Relaxed structures: I41/amd Sn(100) on Pm-3m ScAl3(111)

3 cells of Sn(100) on 2 of ScAl3(111), with [010] along [10-1]; the film is strained by +4.6% and −1.1% in the plane and −1.4% along its normal. The learned potential PET-MAD placed the film on the substrate, for up to three pairs of terminations. DFT then relaxed up to 6 Å on each side of the interface, with the rest of the substrate held and the rest of the film rigid, and the same atoms of each slab alone.

The interface (Al30Sc10Sn24), relaxed in r2SCAN+rVV10:
64
Lattice="5.7692 0 0 0 9.9926 0 0 0 34.56" pbc="T T F"
Al 1.458 0.847 6.904
Al 4.307 0.847 6.906
Al 2.882 3.308 6.905
Al 1.422 5.843 6.906
Al 4.343 5.844 6.904
Al 5.767 8.304 6.905
Sc 5.764 3.335 6.991
Sc 2.88 8.331 6.991
Al 2.882 0.013 9.305
Al 1.451 2.494 9.307
Al 4.314 2.494 9.306
Al 5.766 5.01 9.305
Al 1.429 7.49 9.306
Al 4.335 7.49 9.307
Sc 5.766 0.001 9.369
Sc 2.882 4.997 9.369
Al 0 1.665 11.686
Sc 2.885 1.665 11.686
Al 1.442 4.164 11.686
Al 4.327 4.164 11.686
Sc 0 6.662 11.686
Al 2.885 6.662 11.686
Al 1.442 9.16 11.686
Al 4.327 9.16 11.686
Al 1.437 0.823 14.049
Sc 0.011 3.328 14.035
Al 2.902 3.341 14.041
Al 4.341 0.81 14.054
Al 1.453 5.808 14.052
Al 4.322 5.83 14.059
Al 0.015 8.331 14.063
Sc 2.89 8.318 14.055
Al 1.509 2.436 16.328
Al 4.309 2.484 16.329
Al 2.917 0.044 16.379
Al 0.018 5.021 16.363
Al 1.394 7.463 16.387
Al 4.35 7.461 16.395
Sc 2.892 4.97 16.486
Sc 0.019 9.99 16.496
Sn 0.917 1.952 19.024
Sn 3.796 2.995 19.04
Sn 1.073 5.311 19.025
Sn 3.994 6.337 19.009
Sn 1.158 8.617 19.001
Sn 4.003 9.565 19.009
Sn 3.96 0.443 21.848
Sn 1.071 1.141 21.867
Sn 3.987 3.806 21.877
Sn 1.106 4.464 21.865
Sn 3.917 7.084 21.868
Sn 1.033 7.842 21.861
Sn 1.054 2.096 24.721
Sn 3.945 2.835 24.723
Sn 1.054 5.427 24.721
Sn 3.945 6.166 24.723
Sn 1.054 8.757 24.721
Sn 3.945 9.496 24.723
Sn 3.935 0.342 27.576
Sn 1.051 1.279 27.582
Sn 3.935 3.673 27.576
Sn 1.051 4.61 27.582
Sn 3.935 7.004 27.576
Sn 1.051 7.941 27.582

The strained slab of I41/amd Sn(100) alone (Sn24), relaxed in r2SCAN+rVV10:
24
Lattice="5.7692 0 0 0 9.9926 0 0 0 22.4" pbc="T T F"
Sn 3.997 3.215 6.676
Sn 3.997 6.546 6.676
Sn 3.997 9.879 6.678
Sn 1.113 9.282 7.25
Sn 1.113 2.621 7.255
Sn 1.113 5.953 7.251
Sn 3.996 0.168 9.642
Sn 3.996 3.5 9.641
Sn 3.996 6.83 9.641
Sn 1.113 1.165 9.854
Sn 1.112 4.499 9.854
Sn 1.113 7.83 9.853
Sn 1.112 2.07 12.67
Sn 4.003 2.809 12.671
Sn 1.112 5.401 12.67
Sn 4.003 6.14 12.671
Sn 1.112 8.732 12.67
Sn 4.003 9.471 12.671
Sn 3.994 0.317 15.525
Sn 1.11 1.254 15.53
Sn 3.994 3.647 15.525
Sn 1.11 4.584 15.53
Sn 3.994 6.978 15.525
Sn 1.11 7.915 15.53
